Relaxed surfaces of LuScC (R3m)

Miller indices refer to the conventional cell with roughly a = 3.4 Å, c = 17.0 Å. A slab's termination, or an adsorbate's site, needn't be the most stable one. Unless it was free, the lattice is the bulk crystal's, which may come from another functional.

A (0001) slab (3 C, 3 Lu and 3 Sc atoms, net moment 1.2 μB), relaxed in r2SCAN+D4 with the first 3 atoms held:
9
Lattice="3.4068 0 0 -1.7034 2.9504 0 0 0 29.0885" pbc="T T F"
Sc 0 1.967 13.282
C 1.703 0.983 14.468
Lu 0 0 15.807
Sc 0 0 7.743
C 0 1.967 8.776
Lu 1.703 0.983 10.241
Sc 1.703 0.983 18.899
C 0 0 20.133
Lu 0 1.967 21.417

A (10-14) slab (5 C, 5 Lu and 5 Sc atoms, net moment 0.6 μB), relaxed in r2SCAN+D4 with the first 3 atoms held:
15
Lattice="3.4068 0 0 0 6.8941 0 0 0 25.1059" pbc="T T F"
Sc 0 0.169 12.466
C 1.703 1.705 12.596
Lu 0 3.365 12.64
Sc 0 3.693 7.787
Lu 0 6.768 7.834
C 1.703 5.113 7.899
Sc 1.703 5.353 10.135
Lu 1.703 1.677 10.208
C 0 6.891 10.166
Sc 1.703 1.853 14.898
C 0 3.418 15.019
Lu 1.703 5.098 15.002
Sc 0 3.626 17.247
C 1.703 5.174 17.316
Lu 0 6.732 17.501

A (10-11) slab (4 C, 4 Lu and 4 Sc atoms, net moment 1.8 μB), relaxed in r2SCAN+D4 with the first 6 atoms held:
12
Lattice="3.4068 0 0 -1.7034 5.7463 0 0 0 25.4662" pbc="T T F"
Sc 1.703 4.939 10.527
C 1.703 0.53 11.293
Lu 0 2.018 12.033
Sc 0 5.444 13.434
C 0 1.035 14.2
Lu 1.703 2.523 14.939
Sc 0 4.422 7.778
C 1.703 5.647 8.432
Lu 1.703 1.478 9.035
Sc 0 0.193 16.362
C 1.703 1.601 17.059
Lu 0 2.915 17.859

A (1 0 -1 10) slab (7 C, 7 Lu and 7 Sc atoms, net moment 3.3 μB), relaxed in r2SCAN+D4 with the first 7 atoms held:
21
Lattice="3.4068 0 0 0 11.3478 0 0 0 25.2792" pbc="T T F"
C 1.703 9.924 11.233
Sc 0 8.479 11.771
Lu 1.703 2.653 12.036
C 0 1.133 12.705
Sc 1.703 11.036 13.243
Lu 0 5.21 13.508
C 1.703 3.69 14.177
Lu 0 6.156 7.738
C 1.703 4.729 8.505
Sc 0 3.381 9.01
Lu 1.703 8.855 9.102
C 0 7.355 9.735
Sc 1.703 5.92 10.41
Lu 0 0.104 10.572
Sc 0 2.233 14.675
Lu 1.703 7.82 14.882
C 0 6.252 15.646
Sc 1.703 4.871 16.151
Lu 0 10.36 16.479
C 1.703 8.863 16.96
Sc 0 7.445 17.535

A (0 1 -1 11) slab (8 C, 8 Lu and 8 Sc atoms, net moment 3 μB), relaxed in r2SCAN+D4 with the first 12 atoms held:
24
Lattice="3.4068 0 0 1.7034 12.21 0 0 0 27.9658" pbc="T T F"
Sc 3.407 6.455 11.724
C 3.407 8.748 11.864
Lu 3.407 11.111 12.138
Sc 1.703 3.841 13.092
C 1.703 6.134 13.232
Lu 1.703 8.497 13.506
Sc 3.407 1.227 14.46
C 3.407 3.52 14.6
Lu 3.407 5.883 14.874
Sc 3.407 10.822 15.828
C 1.703 0.905 15.968
Lu 1.703 3.269 16.242
Sc 3.407 1.868 7.653
C 1.703 1.626 8.939
Sc 3.407 11.605 8.99
Sc 1.703 9.07 10.391
C 1.703 11.365 10.477
Lu 3.407 1.574 10.678
Sc 1.703 8.273 16.714
C 1.703 10.425 17.387
Lu 3.407 0.59 17.635
C 3.407 7.549 18.143
Lu 1.703 6.072 18.521
Lu 3.407 9.801 18.83

A (10-17) slab (6 C, 6 Lu and 6 Sc atoms, net moment 2.7 μB), relaxed in r2SCAN+D4 with the first 6 atoms held:
18
Lattice="3.4068 0 0 -1.7034 8.9132 0 0 0 25.3113" pbc="T T F"
Lu 1.703 3.703 11.368
C 0 2.093 11.777
Sc 1.703 0.58 12.069
Lu 0 5.982 13.242
C 1.703 4.372 13.651
Sc 0 2.859 13.943
Lu 0 7.922 7.704
C 1.703 6.369 8.216
Sc 0 4.964 8.488
Lu 0 1.43 9.493
C 0 8.741 9.881
Sc 1.703 7.227 10.293
Lu 1.703 8.302 15.036
C 0 6.662 15.519
Sc 1.703 5.15 15.804
Lu 1.703 1.65 17.014
C 0 0.092 17.248
Sc 0 7.507 17.583

A (21-37) slab (11 C, 11 Lu and 11 Sc atoms, net moment 2.4 μB), relaxed in r2SCAN+D4 with the first 12 atoms held:
33
Lattice="7.6899 0 0 -2.4073 7.3034 0 0 0 25.7516" pbc="T T F"
C 0.774 2.619 10.881
Sc 0.906 4.907 11.039
Lu 3.017 2.585 11.673
C 3.038 4.954 11.894
Sc 3.17 7.242 12.052
Lu 5.281 4.921 12.686
C -2.388 7.29 12.908
Sc 0.151 2.274 13.065
Lu -0.145 7.256 13.7
C 2.283 2.322 13.921
Sc 2.415 4.61 14.079
Lu 4.526 2.288 14.713
Lu 6.796 0.804 7.628
C -0.61 2.956 8.056
Sc -0.54 5.1 8.06
Lu 1.533 2.913 8.64
C 1.483 5.283 8.93
Sc 3.977 0.17 9.183
Lu 3.738 5.251 9.618
C 6.111 0.317 9.764
Sc 6.324 2.641 10.068
Lu 0.732 0.252 10.605
C 4.533 4.668 14.888
Sc 4.639 6.959 15.081
Lu -0.9 4.6 15.758
Sc 1.673 1.961 16.117
C -0.849 6.986 16.061
Lu 1.399 7.004 16.719
C 3.824 1.993 16.886
Sc 3.829 4.307 17.034
C 5.82 4.442 17.793
Lu 5.887 2.187 17.917
Sc -1.837 6.545 17.992

A (01-18) slab (6 C, 6 Lu and 6 Sc atoms, net moment 2.9 μB), relaxed in r2SCAN+D4 with the first 10 atoms held:
18
Lattice="3.4068 0 0 0 9.693 0 0 0 27.0551" pbc="T T F"
C 0 0.129 10.881
Sc 0 7.532 11.067
Lu 1.703 0.112 12.542
C 1.703 7.427 12.604
Sc 1.703 5.137 12.79
C 0 5.032 14.328
Lu 0 7.411 14.265
Sc 0 2.742 14.513
Lu 1.703 5.016 15.989
C 1.703 2.637 16.051
Sc 0 2.424 7.698
C 1.703 2.369 9.01
Sc 1.703 0.158 9.369
Lu 0 2.546 10.737
Sc 1.703 0.383 15.747
C 0 9.581 17.248
Lu 0 2.214 17.627
Lu 1.703 8.162 17.839

A (01-15) slab (5 C, 5 Lu and 5 Sc atoms, net moment 2.8 μB), relaxed in r2SCAN+D4 with the first 6 atoms held:
15
Lattice="3.4068 0 0 1.7034 7.4988 0 0 0 27.291" pbc="T T F"
Sc 1.703 7.027 12.075
Lu 1.703 2.08 12.989
C 3.407 7.278 13.596
Sc 3.407 5.093 14.302
Lu 3.407 0.145 15.216
C 1.703 5.344 15.823
Sc 3.407 3.15 7.702
C 1.703 3.428 8.988
Sc 1.703 1.364 9.862
Lu 3.407 4.023 10.615
C 3.407 1.702 11.313
Sc 1.703 3.11 16.07
Lu 3.407 5.36 17.46
C 3.407 2.903 17.62
Lu 1.703 1.656 18.535

A (1 1 -2 12) slab (10 C, 10 Lu and 10 Sc atoms, net moment 3.2 μB), relaxed in r2SCAN+D4 with the first 12 atoms held:
30
Lattice="5.9008 0 0 1.9669 8.8588 0 0 0 26.98" pbc="T T F"
Lu 3.934 1.87 11.74
C 6.884 8.563 11.799
Sc 1.967 6.494 11.974
Lu 0.983 0.56 12.828
C 3.934 7.253 12.887
Sc 4.917 5.184 13.063
Lu 5.901 8.108 13.917
C 6.884 5.943 13.976
Sc 1.967 3.874 14.152
Lu 2.95 6.798 15.005
C 3.934 4.633 15.065
Sc 4.917 2.564 15.24
Sc 6.082 2.868 7.718
C 1.991 3.331 8.646
Sc 2.952 1.471 8.761
Lu 3.783 4.489 9.27
C 4.933 2.348 9.517
Sc 5.931 0.257 9.828
C 1.966 0.953 10.718
Lu 0.966 3.214 10.662
Sc 4.901 7.77 10.932
Lu 5.898 5.507 16.08
Sc 1.966 1.236 16.207
C 0.991 3.373 16.167
Lu 2.937 4.105 17.196
C 3.91 1.912 17.309
Sc 7.054 8.781 17.363
C 0.937 0.868 18.072
Lu 5.886 2.833 18.24
Lu 2.794 1.169 19.165

A (10-10) slab (11 C, 11 Lu and 11 Sc atoms, net moment 4.8 μB), relaxed in r2SCAN+D4 with the first 15 atoms held:
33
Lattice="3.4068 0 0 0 16.9846 0 0 0 27.0415" pbc="T T F"
Lu 0 1.364 11.554
C 0 5.687 11.554
Sc 0 10.162 11.554
Lu 1.703 7.026 12.537
C 1.703 11.349 12.537
Sc 1.703 15.824 12.537
C 0 0.026 13.521
Sc 0 4.501 13.521
Lu 0 12.687 13.521
Lu 1.703 1.364 14.504
C 1.703 5.687 14.504
Sc 1.703 10.162 14.504
Lu 0 7.026 15.488
C 0 11.349 15.488
Sc 0 15.824 15.488
Sc 0 4.108 8.037
C 1.703 5.258 8.677
Sc 1.703 10.043 8.783
Lu 0 6.845 9.451
C 0 11.176 9.6
Sc 0 15.855 9.741
Lu 1.703 12.649 10.447
C 1.703 16.903 10.632
Sc 1.703 4.433 10.751
C 1.703 0.1 16.424
Sc 1.703 4.484 16.494
Lu 1.703 12.668 16.477
C 0 5.753 17.419
Sc 0 10.086 17.412
Lu 0 1.239 17.456
Lu 1.703 6.91 18.434
C 1.703 11.362 18.41
Lu 0 12.362 19.485

A (02-27) slab (9 C, 9 Lu and 9 Sc atoms, net moment 4.2 μB), relaxed in r2SCAN+D4 with the first 11 atoms held:
27
Lattice="3.4068 0 0 1.7034 13.2516 0 0 0 28.3167" pbc="T T F"
Lu 3.407 10.841 11.873
Sc 3.407 0.78 12.662
C 3.407 8.675 12.858
Lu 1.703 3.449 13.134
Sc 3.407 6.64 13.923
C 1.703 1.283 14.119
Lu 1.703 9.308 14.394
Sc 3.407 12.499 15.183
C 1.703 7.143 15.379
Lu 3.407 1.916 15.655
Sc 1.703 5.107 16.444
Sc 3.407 3.563 7.738
C 1.703 4.062 8.957
Sc 3.407 9.456 9.12
Sc 1.703 2.198 10.184
C 1.703 9.987 10.309
Lu 3.407 4.946 10.447
Sc 1.703 8.085 11.491
C 3.407 2.79 11.556
C 1.703 12.98 16.737
Lu 3.407 7.823 16.962
Sc 1.703 10.788 17.219
C 3.407 5.711 17.928
Lu 3.407 13.154 18.298
C 3.407 10.811 18.783
Lu 1.703 6.106 19.367
Lu 1.703 9.751 19.897

A (02-21) slab (7 C, 7 Lu and 7 Sc atoms, net moment 2.9 μB), relaxed in r2SCAN+D4 with the first 9 atoms held:
21
Lattice="3.4068 0 0 -1.7034 11.3657 0 0 0 26.236" pbc="T T F"
Lu 0 1.019 11.268
C 0 5.326 11.642
Sc 0 9.784 12.029
Lu 1.703 6.574 12.737
C 1.703 10.881 13.111
Sc 0 3.973 13.499
Lu 1.703 0.764 14.207
C 1.703 5.07 14.581
Sc 1.703 9.528 14.968
Sc 0 4.131 7.983
C 1.703 5.209 8.74
Sc 1.703 10.017 9.263
Lu 0 6.703 9.668
C 0 11.005 10.22
Sc 1.703 4.16 10.719
Lu 0 6.304 15.678
C 0 10.703 16.011
Sc 1.703 3.649 16.394
Lu 0 0.378 17.138
C 0 4.836 17.492
Lu 1.703 5.75 18.642

A (01-12) slab (4 C, 4 Lu and 4 Sc atoms, net moment 0.7 μB), relaxed in r2SCAN+D4 with the first 4 atoms held:
12
Lattice="3.4068 0 0 0 5.9935 0 0 0 26.2877" pbc="T T F"
C 0 4.081 11.725
Lu 1.703 5.023 13.094
Sc 0 2.315 13.194
C 1.703 3.113 14.512
Sc 0 3.511 7.932
C 1.703 4.473 8.851
Lu 0 5.788 10.008
Sc 1.703 3.077 10.583
Sc 1.703 1.321 15.892
Lu 0 4.049 15.892
C 0 2.172 17.263
Lu 1.703 2.684 18.637

A (01-13) slab (12 C, 12 Lu and 12 Sc atoms, net moment 4.9 μB), relaxed in r2SCAN+D4 with the first 16 atoms held:
36
Lattice="3.4068 0 0 1.7034 19.1525 0 0 0 27.7449" pbc="T T F"
C 3.407 3.226 11.657
Sc 1.703 14.487 11.981
Lu 3.407 17.181 12.276
C 3.407 9.155 12.529
Sc 3.407 1.264 12.853
Lu 1.703 3.958 13.148
C 3.407 15.085 13.401
Sc 3.407 7.194 13.725
Lu 1.703 9.888 14.02
C 1.703 1.862 14.273
Sc 3.407 13.123 14.597
Lu 1.703 15.818 14.892
C 1.703 7.792 15.146
Sc 3.407 19.053 15.469
Lu 3.407 2.595 15.764
C 1.703 13.721 16.018
Sc 3.407 3.668 7.76
Sc 3.407 9.24 8.703
C 1.703 4.258 8.936
Sc 3.407 15.758 9.551
C 1.703 10.043 9.768
Sc 1.703 2.519 10.313
Lu 3.407 5.285 10.341
C 1.703 16.312 10.735
Lu 3.407 11.129 11.132
Sc 1.703 8.374 11.247
Sc 1.703 5.902 16.391
Lu 3.407 8.628 16.669
Sc 1.703 11.588 16.736
C 3.407 0.574 16.906
Lu 3.407 14.048 17.605
C 3.407 6.623 17.825
Lu 1.703 0.935 18.341
C 3.407 11.768 18.294
Lu 1.703 7.166 19.218
Lu 1.703 10.806 19.492

A (01-11) slab (11 C, 11 Lu and 11 Sc atoms, net moment 3.5 μB), relaxed in r2SCAN+D4 with the first 15 atoms held:
33
Lattice="3.4068 0 0 -1.7034 17.2389 0 0 0 27.2996" pbc="T T F"
Sc 0 15.253 11.496
C 0 4.93 11.699
Lu 1.703 11.995 11.928
Sc 0 9.339 12.465
C 1.703 16.254 12.668
Lu 1.703 6.081 12.897
Sc 0 3.424 13.434
C 1.703 10.34 13.637
Lu 1.703 0.166 13.866
Sc 1.703 14.749 14.403
C 1.703 4.425 14.606
Lu 0 11.49 14.835
Sc 1.703 8.834 15.372
C 0 15.749 15.575
Lu 0 5.576 15.804
Sc 0 3.942 8.011
C 1.703 5.008 8.804
Sc 1.703 15.538 8.768
Sc 1.703 9.794 9.736
C 0 16.49 9.68
Lu 0 6.43 9.824
Sc 1.703 3.818 10.696
Lu 0 0.636 10.768
C 0 10.707 10.766
Sc 1.703 2.884 16.262
C 0 9.915 16.512
Lu 1.703 16.885 16.772
Sc 0 14.181 17.266
C 0 3.949 17.471
Lu 1.703 10.855 17.723
C 1.703 15.277 18.458
Lu 1.703 4.689 18.735
Lu 0 16.094 19.682

A (1 2 -3 14) slab (13 C, 13 Lu and 13 Sc atoms, net moment 5.3 μB), relaxed in r2SCAN+D4 with the first 17 atoms held:
39
Lattice="7.6899 0 0 0 9.0136 0 0 0 27.3484" pbc="T T F"
Lu 3.16 2.575 11.518
Sc 7.23 7.082 11.725
C 0.917 1.931 11.981
Lu 2.406 5.794 12.339
Sc 6.475 1.288 12.546
C 0.162 5.151 12.802
Lu 1.651 0 13.16
Sc 5.721 4.507 13.367
C 7.098 8.37 13.623
Lu 0.896 3.219 13.981
Sc 4.966 7.726 14.188
C 6.343 2.575 14.444
Lu 0.142 6.438 14.802
Sc 4.211 1.931 15.009
C 5.588 5.794 15.265
Lu 7.077 0.644 15.623
Sc 3.457 5.151 15.83
Sc 3.411 8.964 7.84
Sc 2.34 3.09 8.556
C 3.716 7.174 8.851
Sc 1.747 6.485 9.302
C 2.998 1.265 9.479
Lu 4.63 5.261 9.564
Sc 0.988 0.616 10.134
C 2.46 4.48 10.208
Lu 3.936 8.411 10.733
Sc 0.272 3.873 10.952
C 1.626 7.719 11.161
C 4.89 0.008 16.105
Sc 2.767 8.399 16.228
Lu 6.299 3.852 16.468
C 4.001 3.215 17.051
Lu 5.52 7.069 17.257
Sc 1.834 2.444 17.39
C 3.279 6.431 17.64
C 2.385 0.521 18.016
Lu 4.548 1.18 18.096
Lu 1.58 7.542 18.631
Lu 3.89 4.668 18.838

A (13-41) slab (13 C, 13 Lu and 13 Sc atoms, net moment 4.6 μB), relaxed in r2SCAN+D4 with the first 15 atoms held:
39
Lattice="7.6899 0 0 -0.6113 9.0539 0 0 0 26.2594" pbc="T T F"
Lu 1.508 0.1 11.283
C 4.69 3.018 11.491
Sc 0.295 6.039 11.707
Lu 6.934 2.511 12.101
C 2.426 5.429 12.309
Sc 5.721 8.45 12.524
Lu 4.67 4.922 12.918
C 0.162 7.84 13.126
Sc 4.068 1.807 13.341
Lu 2.406 7.333 13.735
C 6.2 1.197 13.943
Sc 1.804 4.218 14.159
Lu 0.753 0.69 14.553
C 3.936 3.608 14.761
Sc 7.23 6.629 14.976
Sc 3.365 3.033 7.81
C 5.313 2.474 8.442
Sc 1.027 5.395 8.592
Lu 7.512 2.021 8.76
C 3.042 4.743 9.086
Sc 6.476 7.74 9.457
Lu 5.367 4.389 9.626
C 0.834 7.138 9.885
Sc 4.792 1.229 10.111
Lu 3.112 6.732 10.412
C 7 0.596 10.552
Sc 2.533 3.596 10.942
Lu 6.175 3.084 15.405
C 1.61 5.987 15.712
Sc 4.97 8.996 15.751
Lu 3.923 5.45 16.232
C -0.54 8.481 16.351
Sc 3.274 2.277 16.513
Lu 1.597 7.929 16.965
C 5.457 1.733 17.179
Sc 1.136 4.533 17.35
Lu 7.56 1.132 17.834
C 3.171 4.023 17.8
Lu 5.112 3.373 18.671

A (1 2 -3 11) slab (12 C, 12 Lu and 12 Sc atoms, net moment 4.2 μB), relaxed in r2SCAN+D4 with the first 18 atoms held:
36
Lattice="7.6899 0 0 3.7733 8.1858 0 0 0 27.2655" pbc="T T F"
Sc 2.559 3.074 11.236
C 5.445 5.997 11.328
Lu 4.67 0.683 11.509
Sc 3.313 6.271 12.14
C 2.426 1.008 12.232
Lu 5.424 3.88 12.413
Sc 7.985 1.282 13.044
C 3.181 4.205 13.136
Lu 6.179 7.077 13.317
Sc 8.739 4.479 13.948
C 3.936 7.402 14.04
Lu 3.16 2.088 14.221
C 8.607 2.413 14.944
Sc 9.494 7.676 14.852
Lu 3.915 5.285 15.125
Sc 6.475 2.687 15.756
C 9.362 5.61 15.848
Lu 0.896 0.296 16.029
Sc 7.155 6.579 7.811
Sc 3.668 1.658 8.696
C 6.812 4.763 8.779
Lu 6.965 2.634 9.501
Sc 4.803 4.936 9.477
C 7.53 7.854 9.482
C 4.705 2.763 10.269
Sc 5.512 8.078 10.389
Lu 7.752 5.714 10.607
Sc 7.232 5.909 16.24
C 6.263 0.64 16.898
Lu 9.291 3.505 16.914
Sc 4.036 0.818 17.489
C 7.062 3.793 17.6
Lu 9.801 6.705 17.884
C 7.541 7.001 18.071
Lu 7.064 1.848 18.675
Lu 6.115 5.433 18.794

A (31-42) slab (13 C, 13 Lu and 13 Sc atoms, net moment 6.1 μB), relaxed in r2SCAN+D4 with the first 13 atoms held:
39
Lattice="5.9935 0 0 2.1205 11.6569 0 0 0 25.858" pbc="T T F"
C 6.018 1.004 11.307
Sc 3.283 5.571 11.693
Lu 4.055 11.304 11.722
C 5.05 4.167 12.122
Lu 0.966 2.81 12.536
Sc 2.315 8.734 12.507
C 4.081 7.33 12.936
Sc 5.22 0.241 13.322
Lu 5.991 5.973 13.351
C 3.113 10.493 13.751
Sc 4.251 3.404 14.136
Lu 5.023 9.136 14.165
C 6.018 1.999 14.565
Sc 4.319 1.403 7.784
C 5.917 0.102 8.274
Lu 3.789 10.377 8.369
Sc 3.279 4.543 8.578
C 4.904 3.137 8.936
Lu 0.943 1.861 9.242
Sc 2.306 7.638 9.381
C 3.979 6.267 9.728
Lu 5.953 4.974 10.014
Sc 7.271 10.922 10.107
C 3.104 9.45 10.375
Sc 4.234 2.396 10.938
Lu 5.013 8.108 10.864
Lu 1.929 0.642 15.004
Sc 3.268 6.598 14.975
C 5.029 5.19 15.511
Lu 0.978 3.763 15.832
Sc 2.296 9.706 15.773
C 4.144 8.363 16.15
Sc 5.133 1.143 16.526
Lu 5.944 6.996 16.623
C 3.134 11.465 16.974
Sc 4.303 4.167 17.331
Lu 4.86 10.072 17.477
C 5.926 2.834 17.603
Lu 1.574 1.524 18.325

A (11-29) slab (9 C, 9 Lu and 9 Sc atoms, net moment 3.7 μB), relaxed in r2SCAN+D4 with the first 11 atoms held:
27
Lattice="5.9008 0 0 -0.9835 7.6267 0 0 0 27.048" pbc="T T F"
Sc 1.967 7.544 11.413
Lu 3.934 2.933 11.841
C 4.917 0.798 12.209
Sc 4.917 6.402 12.678
Lu 0.983 1.792 13.106
C 0.983 7.283 13.473
Sc 1.967 5.261 13.942
Lu 3.934 0.65 14.37
C 3.934 6.142 14.738
Sc 4.917 4.12 15.207
Lu 0 7.136 15.635
Sc 0.167 3.306 7.705
C 1.986 3.901 8.533
Sc 2.968 2.079 8.945
Lu 3.776 5.15 8.998
C 4.932 3.088 9.569
Sc -0.004 1.051 10.185
Lu 0.977 4.094 10.556
C 1.967 1.89 10.954
C 0.984 5.058 16.03
Sc 1.967 2.971 16.379
Lu 2.965 5.952 16.907
C 3.925 3.791 17.367
Sc 5.106 1.825 17.737
Lu -0.011 4.839 18.151
C 0.956 2.866 18.289
Lu 2.815 3.335 19.317

A (12-38) slab (11 C, 11 Lu and 11 Sc atoms, net moment 3.2 μB), relaxed in r2SCAN+D4 with the first 15 atoms held:
33
Lattice="6.8941 0 0 -3.3671 8.3611 0 0 0 26.9449" pbc="T T F"
Lu 3.525 4.196 11.427
C 3.548 0.041 11.463
Sc 0.329 4.297 11.569
C 1.865 2.833 12.45
Lu 1.842 6.988 12.414
Sc -1.355 7.089 12.556
Lu 3.525 1.42 13.401
C 0.181 5.626 13.437
Sc 0.329 1.521 13.543
C 1.865 0.057 14.424
Lu 1.842 4.212 14.389
Sc -1.355 4.313 14.531
C 0.181 2.849 15.412
Lu 0.158 7.004 15.376
Sc 3.856 7.105 15.518
Sc 3.62 1.349 7.81
C 4.974 0.027 8.661
Sc 1.82 4.053 8.784
Lu 3.332 7.043 9.161
C 3.323 2.698 9.457
Sc 0.224 7.095 9.658
C 1.861 5.565 10.338
Lu 5.191 1.478 10.378
Sc 1.953 1.42 10.65
Sc 5.476 1.531 16.108
Lu 1.838 1.442 16.391
C -1.536 5.629 16.557
C 0.178 0.045 17.326
Lu -0.015 4.017 17.444
Sc 3.793 4.173 17.378
C 5.124 2.629 17.936
Lu -1.685 7.099 18.318
Lu 5.454 0.573 18.764

A (13-44) slab (13 C, 13 Lu and 13 Sc atoms, net moment 1.2 μB), relaxed in r2SCAN+D4 with the first 15 atoms held:
39
Lattice="6.8941 0 0 -0.1599 10.273 0 0 0 26.4313" pbc="T T F"
C 3.346 3.456 11.594
Lu 5.052 8.551 11.58
Sc 1.355 8.715 11.638
C 1.662 0.605 12.398
Lu 3.369 5.7 12.383
Sc 6.565 5.865 12.441
Lu 1.685 2.849 13.187
Sc 4.882 3.014 13.245
C 6.713 8.027 13.201
Sc 3.198 0.163 14.048
C 5.029 5.177 14.005
Lu -0.158 10.272 13.99
C 3.346 2.326 14.808
Lu 5.052 7.421 14.794
Sc 1.355 7.585 14.852
Sc 3.355 2.436 7.877
C 3.395 4.402 8.587
Sc 1.495 9.74 8.606
Lu 3.345 6.625 9.046
C 1.891 1.552 9.186
Sc 6.744 7.002 9.413
Lu 1.674 3.875 9.946
C -0.024 9.087 9.992
Sc 4.905 4.114 10.098
Lu 0.019 1.074 10.638
C 5.036 6.357 10.67
Sc 3.254 1.267 10.927
Lu 3.399 4.568 15.642
Sc 6.613 4.744 15.589
C 1.552 9.682 15.734
Sc 5.017 1.865 16.276
C 6.678 6.911 16.368
Lu 1.789 1.717 16.456
Lu 6.708 9.092 17.149
C 5.066 4.084 17.176
Sc 3.193 9.402 17.212
C 3.582 1.185 17.744
Lu 5.462 6.121 18.075
Lu 3.898 3.094 18.806
